Relaxed structures: R-3m NaInSe2(10-14) on Imma Zn2SnO4(100) [spinel (110)]

3 cells of NaInSe2(10-14) on 2 of Zn2SnO4(100), with [20-2-1] along [001]; the film is strained by +4.5% and +4.5% in the plane and −2.4% along its normal. The learned potential PET-MAD placed the film on the substrate, for up to three pairs of terminations. DFT then relaxed up to 6 Å on each side of the interface, with the rest of the substrate held and the rest of the film rigid, and the same atoms of each slab alone.

The interface (24 In, 24 Na, 128 O, 48 Se, 32 Sn and 64 Zn atoms), relaxed in r2SCAN+rVV10:
320
Lattice="0 8.6596 0 -12.4719 0 0 0 0 60.48" pbc="T T F"
O -7.793 8.449 7.286
O -1.558 8.449 7.286
O -10.913 8.485 7.329
O -4.677 8.485 7.329
Zn -7.793 6.546 7.491
Zn -1.557 6.546 7.491
Sn -12.428 0.073 8.565
Sn -9.396 0.074 8.562
Sn -6.192 0.073 8.565
Sn -3.16 0.074 8.562
O -9.24 6.504 8.709
O -6.348 6.5 8.71
O -3.004 6.504 8.709
O -0.112 6.5 8.71
O -12.393 2.069 8.796
O -9.432 2.07 8.796
O -6.157 2.069 8.796
O -3.196 2.07 8.796
Zn -10.911 5.753 9.078
Zn -4.675 5.753 9.078
Zn -7.793 2.835 9.156
Zn -1.557 2.835 9.156
O -7.794 8.624 10.04
O -1.558 8.624 10.04
O -10.912 8.603 10.084
O -4.676 8.603 10.084
Zn -10.911 2.143 10.15
Zn -4.675 2.143 10.15
Zn -7.796 6.604 10.313
Zn -1.56 6.604 10.313
O -10.912 4.321 10.368
O -4.676 4.321 10.368
O -7.795 4.372 10.368
O -1.559 4.372 10.368
Zn -7.795 1.171 11.68
Zn -1.56 1.171 11.68
O -12.372 2.283 11.742
O -9.457 2.283 11.743
O -6.136 2.283 11.742
O -3.221 2.283 11.743
O -9.263 6.367 11.744
O -6.329 6.367 11.743
O -3.027 6.367 11.744
O -0.093 6.367 11.743
Zn -10.913 7.493 11.714
Zn -4.677 7.493 11.714
Sn -9.352 4.318 11.761
Sn -6.237 4.318 11.76
Sn -3.116 4.318 11.761
Sn -0.002 4.318 11.76
O -10.913 4.324 13.143
O -7.795 4.335 13.143
O -4.677 4.324 13.143
O -1.559 4.335 13.143
Zn -10.913 2.165 13.239
Zn -4.677 2.165 13.239
Zn -7.795 6.495 13.239
Zn -1.559 6.495 13.239
O -10.913 0.006 13.336
O -4.677 0.006 13.336
O -7.795 8.654 13.336
O -1.559 8.654 13.336
Sn -9.354 0 14.736
Sn -6.236 0 14.736
Sn -3.118 0 14.736
Sn 0 0 14.736
O -12.366 2.038 14.736
O -9.46 2.038 14.736
O -6.13 2.038 14.736
O -3.224 2.038 14.736
Zn -7.795 3.108 14.736
Zn -1.559 3.108 14.736
Zn -10.913 5.552 14.736
Zn -4.677 5.552 14.736
O -9.248 6.622 14.736
O -6.341 6.622 14.736
O -3.013 6.622 14.736
O -0.106 6.622 14.736
O -10.913 0.006 16.135
O -4.677 0.006 16.135
O -7.795 8.654 16.135
O -1.559 8.654 16.135
Zn -10.913 2.165 16.232
Zn -4.677 2.165 16.232
Zn -7.795 6.495 16.232
Zn -1.559 6.495 16.232
O -10.913 4.324 16.329
O -7.795 4.335 16.329
O -4.677 4.324 16.329
O -1.559 4.335 16.329
Zn -7.795 1.222 17.728
Zn -1.559 1.222 17.728
O -12.366 2.292 17.728
O -9.46 2.292 17.728
O -6.13 2.292 17.728
O -3.224 2.292 17.728
Sn -9.354 4.33 17.728
Sn -6.236 4.33 17.728
Sn -3.118 4.33 17.728
Sn 0 4.33 17.728
O -9.248 6.368 17.728
O -6.341 6.368 17.728
O -3.013 6.368 17.728
O -0.106 6.368 17.728
Zn -10.913 7.438 17.728
Zn -4.677 7.438 17.728
O -10.913 4.324 19.127
O -7.795 4.335 19.127
O -4.677 4.324 19.127
O -1.559 4.335 19.127
Zn -10.913 2.165 19.224
Zn -4.677 2.165 19.224
Zn -7.795 6.495 19.224
Zn -1.559 6.495 19.224
O -10.913 0.006 19.321
O -4.677 0.006 19.321
O -7.795 8.654 19.321
O -1.559 8.654 19.321
Sn -9.354 0 20.72
Sn -6.236 0 20.72
Sn -3.118 0 20.72
Sn 0 0 20.72
O -12.366 2.038 20.72
O -9.46 2.038 20.72
O -6.13 2.038 20.72
O -3.224 2.038 20.72
Zn -7.795 3.108 20.72
Zn -1.559 3.108 20.72
Zn -10.913 5.552 20.72
Zn -4.677 5.552 20.72
O -9.248 6.622 20.72
O -6.341 6.622 20.72
O -3.013 6.622 20.72
O -0.106 6.622 20.72
O -10.913 0.006 22.119
O -4.677 0.006 22.119
O -7.795 8.654 22.119
O -1.559 8.654 22.119
Zn -10.913 2.165 22.216
Zn -4.677 2.165 22.216
Zn -7.795 6.495 22.216
Zn -1.559 6.495 22.216
O -10.913 4.324 22.313
O -7.795 4.335 22.313
O -4.677 4.324 22.313
O -1.559 4.335 22.313
Zn -7.795 1.222 23.712
Zn -1.559 1.222 23.712
O -12.366 2.292 23.712
O -9.46 2.292 23.712
O -6.13 2.292 23.712
O -3.224 2.292 23.712
Sn -9.354 4.33 23.712
Sn -6.236 4.33 23.712
Sn -3.118 4.33 23.712
Sn 0 4.33 23.712
O -9.248 6.368 23.712
O -6.341 6.368 23.712
O -3.013 6.368 23.712
O -0.106 6.368 23.712
Zn -10.913 7.438 23.712
Zn -4.677 7.438 23.712
O -10.913 4.324 25.111
O -7.795 4.335 25.111
O -4.677 4.324 25.111
O -1.559 4.335 25.111
Zn -10.913 2.165 25.208
Zn -4.677 2.165 25.208
Zn -7.795 6.495 25.208
Zn -1.559 6.495 25.208
O -10.913 0.006 25.305
O -4.677 0.006 25.305
O -7.795 8.654 25.305
O -1.559 8.654 25.305
O -12.401 2.031 26.649
Sn -9.335 0.011 26.709
Sn -6.246 0.011 26.724
O -9.438 2.045 26.662
O -6.128 2.049 26.691
O -3.218 2.036 26.69
Zn -7.786 3.145 26.74
Zn -1.568 3.152 26.703
Zn -4.687 5.514 26.733
Zn -10.904 5.568 26.657
O -9.235 6.639 26.715
O -3.027 6.618 26.727
O -0.113 6.626 26.703
Sn -3.129 8.654 26.689
Sn -0.004 8.655 26.674
O -6.339 6.63 26.753
O -10.921 0.016 28.063
O -7.79 0.015 28.146
Zn -10.91 2.251 28.076
Zn -4.693 2.329 28.111
O -1.569 8.636 28.086
O -4.675 8.655 28.103
O -10.917 4.356 28.224
O -1.607 4.339 28.306
Zn -7.773 6.501 28.304
Zn -1.593 6.472 28.258
O -7.753 4.32 28.351
O -4.689 4.394 28.418
Zn -1.566 1.488 29.319
Zn -4.698 7.115 29.307
Zn -10.924 7.154 29.255
O -12.353 2.257 29.507
O -9.508 2.217 29.594
O -3.248 2.271 29.594
O -6.11 2.253 29.67
Sn -9.37 4.301 29.678
Sn -0.006 4.334 29.683
O -9.29 6.348 29.665
O -0.101 6.38 29.673
Zn -7.818 1.253 29.825
O -6.348 6.361 29.826
O -3.027 6.379 29.783
Sn -6.268 4.325 29.884
Sn -3.08 4.339 29.864
Zn -4.698 1.877 30.953
Zn -10.914 1.993 30.991
O -10.927 4.07 30.95
O -7.918 4.244 31.11
O -1.456 4.185 31.071
O -4.654 4.065 31.176
Na -1.433 7.012 31.434
Na -8.123 6.679 31.567
Se -7.977 0.955 32.308
Se -12.151 1.134 32.766
Se -3.716 1.182 32.918
In -8.451 3.44 33.215
In -0.326 3.596 33.342
In -4.323 3.681 33.489
Se -10.582 5.13 33.532
Se -6.461 5.231 33.611
Se -2.324 5.359 33.636
Na -5.711 8.013 33.649
Na -10.76 0.794 35.667
Se -8.57 3.099 35.952
Na -2.379 0.831 36.063
Se -0.356 3.225 36.063
Se -4.462 3.264 36.138
In -10.671 5.201 36.209
Na -6.574 1.006 36.344
In -6.562 5.18 36.279
In -2.305 5.255 36.288
Se -8.576 7.128 36.3
Se -4.471 7.192 36.303
Se -0.264 7.161 36.316
Se -10.684 5.191 38.903
Se -6.527 5.191 38.903
Se -2.369 5.191 38.903
Na -8.605 2.828 39.004
Na -4.448 2.828 39.004
Na -0.29 2.828 39.004
In -8.605 7.158 39.004
In -4.447 7.158 39.004
In -0.29 7.158 39.004
Se -10.683 0.464 39.104
Se -6.526 0.464 39.104
Se -2.368 0.464 39.104
Se -8.605 7.188 41.703
Se -4.448 7.188 41.703
Se -0.291 7.188 41.703
In -10.683 0.495 41.804
In -6.526 0.495 41.804
In -2.369 0.495 41.804
Na -10.684 4.825 41.804
Na -6.526 4.825 41.804
Na -2.369 4.825 41.804
Se -8.604 2.461 41.904
Se -4.447 2.461 41.904
Se -0.29 2.461 41.904
Se -10.684 0.525 44.504
Se -6.527 0.525 44.504
Se -2.369 0.525 44.504
In -8.605 2.491 44.604
In -4.447 2.491 44.604
In -0.29 2.491 44.604
Na -8.605 6.821 44.604
Na -4.448 6.821 44.604
Na -0.29 6.821 44.604
Se -10.683 4.457 44.704
Se -6.526 4.457 44.704
Se -2.368 4.457 44.704
Se -8.605 2.521 47.304
Se -4.448 2.521 47.304
Se -0.291 2.521 47.304
Na -10.684 0.158 47.404
Na -6.526 0.158 47.404
Na -2.369 0.158 47.404
In -10.683 4.488 47.404
In -6.526 4.488 47.404
In -2.369 4.488 47.404
Se -8.604 6.454 47.504
Se -4.447 6.454 47.504
Se -0.29 6.454 47.504
Se -10.684 4.529 50.125
Se -6.527 4.529 50.125
Se -2.369 4.529 50.125
In -8.606 6.466 50.222
In -4.449 6.466 50.222
In -0.292 6.466 50.222
Se -10.685 8.419 50.161
Se -6.527 8.419 50.161
Se -2.37 8.419 50.161
Na -8.604 2.138 50.276
Na -4.447 2.138 50.276
Na -0.289 2.138 50.276
In -10.672 8.629 52.77
In -6.515 8.629 52.77
In -2.357 8.629 52.77
Se -8.613 6.628 52.934
Se -4.455 6.628 52.934
Se -0.298 6.628 52.934
Na -10.673 4.148 53.037
Na -6.516 4.148 53.037
Na -2.358 4.148 53.037
Se -8.59 1.694 53.24
Se -4.433 1.694 53.24
Se -0.276 1.694 53.24

The strained slab of R-3m NaInSe2(10-14) alone (24 In, 24 Na and 48 Se atoms), relaxed in r2SCAN+rVV10:
96
Lattice="0 8.6596 0 -12.4719 0 0 0 0 33.6" pbc="T T F"
Se -11.21 1.377 6.73
Se -7.055 1.37 6.732
Se -2.894 1.373 6.731
Na -8.403 7.276 6.966
Na -4.248 7.27 6.963
Na -0.088 7.285 6.965
Se -10.472 5.183 7.082
Se -6.316 5.176 7.081
Se -2.152 5.186 7.082
In -9.094 2.948 7.287
In -4.94 2.939 7.288
In -0.78 2.947 7.287
Na -10.84 0.887 9.764
Na -6.686 0.883 9.766
Na -2.524 0.882 9.764
In -10.701 5.248 9.795
In -6.543 5.246 9.796
In -2.385 5.25 9.795
Se -8.691 3.257 9.851
Se -4.533 3.258 9.85
Se -0.377 3.26 9.85
Se -8.622 7.182 9.906
Se -4.466 7.183 9.905
Se -0.307 7.185 9.906
Se -10.729 5.233 12.524
Se -6.571 5.233 12.524
Se -2.414 5.233 12.524
Na -8.649 2.87 12.624
Na -4.492 2.87 12.624
Na -0.335 2.87 12.624
In -8.649 7.2 12.624
In -4.492 7.2 12.624
In -0.335 7.2 12.624
Se -10.728 0.506 12.725
Se -6.57 0.506 12.725
Se -2.413 0.506 12.725
Se -8.65 7.23 15.324
Se -4.493 7.23 15.324
Se -0.335 7.23 15.324
In -10.728 0.537 15.425
In -6.57 0.537 15.425
In -2.413 0.537 15.425
Na -10.728 4.867 15.425
Na -6.571 4.867 15.425
Na -2.413 4.867 15.425
Se -8.649 2.503 15.525
Se -4.492 2.503 15.525
Se -0.334 2.503 15.525
Se -10.729 0.567 18.124
Se -6.571 0.567 18.124
Se -2.414 0.567 18.124
In -8.649 2.534 18.225
In -4.492 2.534 18.225
In -0.335 2.534 18.225
Na -8.649 6.863 18.225
Na -4.492 6.863 18.225
Na -0.335 6.863 18.225
Se -10.728 4.499 18.325
Se -6.57 4.499 18.325
Se -2.413 4.499 18.325
Se -8.65 2.563 20.924
Se -4.493 2.563 20.924
Se -0.335 2.563 20.924
Na -10.728 0.2 21.025
Na -6.571 0.2 21.025
Na -2.413 0.2 21.025
In -10.728 4.53 21.025
In -6.57 4.53 21.025
In -2.413 4.53 21.025
Se -8.649 6.496 21.125
Se -4.492 6.496 21.125
Se -0.334 6.496 21.125
Se -10.729 4.571 23.745
Se -6.571 4.571 23.745
Se -2.414 4.571 23.745
In -8.651 6.508 23.842
In -4.494 6.508 23.842
In -0.336 6.508 23.842
Se -10.729 8.462 23.782
Se -6.572 8.462 23.782
Se -2.415 8.462 23.782
Na -8.649 2.18 23.896
Na -4.491 2.18 23.896
Na -0.334 2.18 23.896
In -10.717 0.012 26.39
In -6.559 0.012 26.39
In -2.402 0.012 26.39
Se -8.657 6.671 26.554
Se -4.5 6.671 26.554
Se -0.343 6.671 26.554
Na -10.717 4.19 26.657
Na -6.56 4.19 26.657
Na -2.403 4.19 26.657
Se -8.635 1.737 26.861
Se -4.478 1.737 26.861
Se -0.32 1.737 26.861

The interface (24 In, 24 Na, 128 O, 48 Se, 32 Sn and 64 Zn atoms), relaxed in r2SCAN+rVV10:
320
Lattice="0 8.6596 0 -12.4719 0 0 0 0 60.48" pbc="T T F"
O -6.434 6.796 7.156
O -0.198 6.796 7.156
O -11.803 1.798 7.35
O -5.567 1.798 7.35
Sn -12.334 8.655 7.789
Sn -6.098 8.655 7.789
Zn -11.736 5.498 7.945
Zn -5.5 5.498 7.945
O -7.718 8.602 8.948
O -1.482 8.602 8.948
Zn -10.824 1.905 9.032
Zn -4.588 1.905 9.032
O -10.956 4.312 9.073
O -4.72 4.312 9.073
O -7.754 4.628 9.141
O -1.518 4.628 9.141
O -10.816 8.512 9.052
O -4.58 8.512 9.052
Zn -7.844 6.718 9.241
Zn -1.608 6.718 9.241
O -9.438 2.311 10.384
O -3.202 2.311 10.384
Sn -9.338 4.346 10.436
Sn -3.102 4.346 10.436
Zn -7.787 1.179 10.45
Zn -1.551 1.179 10.45
O -12.353 2.265 10.504
O -6.117 2.265 10.504
Sn -6.271 4.283 10.555
Sn -0.035 4.283 10.555
O -6.296 6.345 10.586
O -0.06 6.345 10.586
O -9.282 6.373 10.586
O -3.046 6.373 10.586
Zn -10.916 7.447 10.614
Zn -4.68 7.447 10.614
O -10.888 4.298 11.886
O -7.83 4.304 11.928
O -4.652 4.298 11.886
O -1.594 4.304 11.928
Zn -10.901 2.182 12.017
Zn -4.665 2.182 12.017
Zn -7.792 6.451 12.064
Zn -1.556 6.451 12.064
O -7.799 8.648 12.12
O -1.563 8.648 12.12
O -10.909 0.047 12.151
O -4.673 0.047 12.151
Sn -9.354 0 13.518
Sn -6.236 0 13.518
Sn -3.118 0 13.518
Sn 0 0 13.518
O -12.366 2.038 13.518
O -9.46 2.038 13.518
O -6.13 2.038 13.518
O -3.224 2.038 13.518
Zn -7.795 3.108 13.518
Zn -1.559 3.108 13.518
Zn -10.913 5.552 13.518
Zn -4.677 5.552 13.518
O -9.248 6.622 13.518
O -6.341 6.622 13.518
O -3.013 6.622 13.518
O -0.106 6.622 13.518
O -10.913 0.006 14.917
O -4.677 0.006 14.917
O -7.795 8.654 14.917
O -1.559 8.654 14.917
Zn -10.913 2.165 15.014
Zn -4.677 2.165 15.014
Zn -7.795 6.495 15.014
Zn -1.559 6.495 15.014
O -10.913 4.324 15.111
O -7.795 4.335 15.111
O -4.677 4.324 15.111
O -1.559 4.335 15.111
Zn -7.795 1.222 16.51
Zn -1.559 1.222 16.51
O -12.366 2.292 16.51
O -9.46 2.292 16.51
O -6.13 2.292 16.51
O -3.224 2.292 16.51
Sn -9.354 4.33 16.51
Sn -6.236 4.33 16.51
Sn -3.118 4.33 16.51
Sn 0 4.33 16.51
O -9.248 6.368 16.51
O -6.341 6.368 16.51
O -3.013 6.368 16.51
O -0.106 6.368 16.51
Zn -10.913 7.438 16.51
Zn -4.677 7.438 16.51
O -10.913 4.324 17.909
O -7.795 4.335 17.909
O -4.677 4.324 17.909
O -1.559 4.335 17.909
Zn -10.913 2.165 18.006
Zn -4.677 2.165 18.006
Zn -7.795 6.495 18.006
Zn -1.559 6.495 18.006
O -10.913 0.006 18.103
O -4.677 0.006 18.103
O -7.795 8.654 18.103
O -1.559 8.654 18.103
Sn -9.354 0 19.503
Sn -6.236 0 19.503
Sn -3.118 0 19.503
Sn 0 0 19.503
O -12.366 2.038 19.503
O -9.46 2.038 19.503
O -6.13 2.038 19.503
O -3.224 2.038 19.503
Zn -7.795 3.108 19.503
Zn -1.559 3.108 19.503
Zn -10.913 5.552 19.503
Zn -4.677 5.552 19.503
O -9.248 6.622 19.503
O -6.341 6.622 19.503
O -3.013 6.622 19.503
O -0.106 6.622 19.503
O -10.913 0.006 20.902
O -4.677 0.006 20.902
O -7.795 8.654 20.902
O -1.559 8.654 20.902
Zn -10.913 2.165 20.999
Zn -4.677 2.165 20.999
Zn -7.795 6.495 20.999
Zn -1.559 6.495 20.999
O -10.913 4.324 21.096
O -7.795 4.335 21.096
O -4.677 4.324 21.096
O -1.559 4.335 21.096
Zn -7.795 1.222 22.495
Zn -1.559 1.222 22.495
O -12.366 2.292 22.495
O -9.46 2.292 22.495
O -6.13 2.292 22.495
O -3.224 2.292 22.495
Sn -9.354 4.33 22.495
Sn -6.236 4.33 22.495
Sn -3.118 4.33 22.495
Sn 0 4.33 22.495
O -9.248 6.368 22.495
O -6.341 6.368 22.495
O -3.013 6.368 22.495
O -0.106 6.368 22.495
Zn -10.913 7.438 22.495
Zn -4.677 7.438 22.495
O -10.913 4.324 23.894
O -7.795 4.335 23.894
O -4.677 4.324 23.894
O -1.559 4.335 23.894
Zn -10.913 2.165 23.991
Zn -4.677 2.165 23.991
Zn -7.795 6.495 23.991
Zn -1.559 6.495 23.991
O -10.913 0.006 24.088
O -4.677 0.006 24.088
O -7.795 8.654 24.088
O -1.559 8.654 24.088
Sn -9.354 0 25.487
Sn -6.236 0 25.487
Sn -3.118 0 25.487
Sn 0 0 25.487
O -12.366 2.038 25.487
O -9.46 2.038 25.487
O -6.13 2.038 25.487
O -3.224 2.038 25.487
Zn -7.795 3.108 25.487
Zn -1.559 3.108 25.487
Zn -10.913 5.552 25.487
Zn -4.677 5.552 25.487
O -9.248 6.622 25.487
O -6.341 6.622 25.487
O -3.013 6.622 25.487
O -0.106 6.622 25.487
O -10.917 0.021 26.88
O -4.688 0.021 26.883
Zn -4.698 2.202 26.93
O -7.785 8.625 26.874
O -1.554 8.63 26.859
Zn -10.922 2.201 26.956
Zn -7.779 6.46 26.959
Zn -1.524 6.473 26.954
O -10.96 4.333 27.077
O -7.756 4.34 27.115
O -4.73 4.338 27.077
O -1.501 4.356 27.09
Zn -1.551 1.255 28.404
O -9.384 2.294 28.423
O -3.213 2.311 28.352
Sn -9.393 4.339 28.428
Sn -3.114 4.365 28.378
O -9.276 6.374 28.436
O -3.001 6.4 28.443
Zn -7.792 1.146 28.501
O -12.379 2.299 28.475
Zn -4.677 7.456 28.515
O -6.162 2.29 28.57
Sn -6.223 4.326 28.572
Sn 0 4.319 28.617
O -6.326 6.353 28.574
O -0.046 6.357 28.555
Zn -10.894 7.526 28.565
Zn -4.614 1.895 29.748
Zn -10.894 2.013 29.828
Zn -1.449 6.792 29.813
O -1.512 0.131 29.943
O -10.856 4.121 29.862
O -4.588 4.181 29.864
O -1.688 4.388 29.896
O -7.848 4.488 29.902
Zn -7.882 6.673 29.854
O -10.813 0.09 30.062
O -7.773 8.613 30.051
O -4.601 8.612 30.084
Sn -2.994 0.064 31.227
Sn -9.277 0.077 31.331
Zn -3.11 4.012 31.255
Zn -8.555 3.584 31.411
O -3.403 2.047 31.533
O -9.629 2.049 31.591
O -9.292 6.762 31.635
O -2.262 6.843 31.589
Na -5.381 2.191 33.103
Se -12.212 4.534 33.282
Na -1.745 2.207 33.378
In -10.158 6.181 33.415
Se -7.514 0.066 33.517
Se -7.787 4.502 33.48
Se -3.823 4.695 33.46
In -1.608 6.451 33.534
Se -12.054 8.445 33.528
Na -10.455 2.276 33.632
In -5.907 6.509 33.67
Se -3.86 8.43 33.727
Se -9.876 6.592 36.067
Na -12.09 4.264 36.245
Se -1.651 6.591 36.228
In -12.004 8.482 36.235
Na -7.846 4.129 36.319
Na -3.707 4.177 36.307
Se -5.815 6.598 36.295
In -7.853 8.583 36.259
Se -9.929 1.809 36.399
Se -5.755 1.827 36.425
Se -1.621 1.812 36.374
In -3.678 8.566 36.393
Se -12.016 8.51 39.005
Se -7.859 8.51 39.005
Se -3.701 8.51 39.005
In -9.937 1.817 39.106
In -5.779 1.817 39.106
In -1.622 1.817 39.106
Na -9.937 6.147 39.106
Na -5.78 6.147 39.106
Na -1.622 6.147 39.106
Se -12.015 3.783 39.206
Se -7.858 3.783 39.206
Se -3.7 3.783 39.206
Se -9.937 1.847 41.806
Se -5.78 1.847 41.806
Se -1.623 1.847 41.806
In -12.015 3.814 41.906
In -7.858 3.814 41.906
In -3.701 3.814 41.906
Na -12.016 8.143 41.906
Na -7.858 8.143 41.906
Na -3.701 8.143 41.906
Se -9.936 5.78 42.006
Se -5.779 5.78 42.006
Se -1.622 5.78 42.006
Se -12.016 3.844 44.606
Se -7.859 3.844 44.606
Se -3.701 3.844 44.606
Na -9.937 1.48 44.706
Na -5.78 1.48 44.706
Na -1.622 1.48 44.706
In -9.937 5.811 44.706
In -5.779 5.811 44.706
In -1.622 5.811 44.706
Se -12.015 7.776 44.806
Se -7.858 7.776 44.806
Se -3.7 7.776 44.806
Se -9.937 5.84 47.406
Se -5.78 5.84 47.406
Se -1.623 5.84 47.406
Na -12.016 3.477 47.506
Na -7.858 3.477 47.506
Na -3.701 3.477 47.506
In -12.015 7.807 47.506
In -7.858 7.807 47.506
In -3.701 7.807 47.506
Se -9.936 1.113 47.606
Se -5.779 1.113 47.606
Se -1.622 1.113 47.606
Se -12.016 7.848 50.227
Se -7.859 7.848 50.227
Se -3.701 7.848 50.227
In -9.938 1.126 50.324
In -5.781 1.126 50.324
In -1.624 1.126 50.324
Se -12.017 3.079 50.263
Se -7.859 3.079 50.263
Se -3.702 3.079 50.263
Na -9.936 5.457 50.378
Na -5.779 5.457 50.378
Na -1.621 5.457 50.378
In -12.004 3.289 52.872
In -7.847 3.289 52.872
In -3.689 3.289 52.872
Se -9.945 1.288 53.036
Se -5.787 1.288 53.036
Se -1.63 1.288 53.036
Na -12.005 7.467 53.139
Na -7.848 7.467 53.139
Na -3.69 7.467 53.139
Se -9.922 5.014 53.342
Se -5.765 5.014 53.342
Se -1.608 5.014 53.342
